Relaxed surfaces of Cs5RbPtTe2 (Amm2)

Miller indices refer to the conventional cell with roughly a = 5.4 Å, b = 16.2 Å, c = 9.3 Å. A slab's termination, or an adsorbate's site, needn't be the most stable one. Unless it was free, the lattice is the bulk crystal's, which may come from another functional.

A (010) slab with H added as an adsorbate (5 Cs, 1 H, 1 Pt, 1 Rb and 2 Te atoms, net moment 1 μB), relaxed in r2SCAN+rVV10 with the first 6 atoms held:
10
Lattice="5.3316 0 0 0 9.3136 0 0 0 22.9426" pbc="T T F"
Cs 2.666 2.314 6.625
Te 0 0.202 7.611
Cs 0 5.924 8.126
Rb 0 2.594 10.221
Pt 2.666 4.857 10.221
Cs 2.666 8.494 10.221
H 2.665 4.451 11.794
Cs 0 5.924 12.436
Te 0 0.198 12.842
Cs 2.666 2.103 14.163

A (010) slab (5 Cs, 1 Pt, 1 Rb and 2 Te atoms), relaxed in r2SCAN+rVV10 with the first 6 atoms held:
9
Lattice="5.3316 0 0 0 9.3136 0 0 0 22.9426" pbc="T T F"
Cs 2.666 2.314 6.625
Te 0 0.202 7.611
Cs 0 5.924 8.126
Rb 0 2.594 10.221
Pt 2.666 4.857 10.221
Cs 2.666 8.494 10.221
Cs 0 5.929 12.308
Te 0 0.207 12.829
Cs 2.666 2.327 13.8
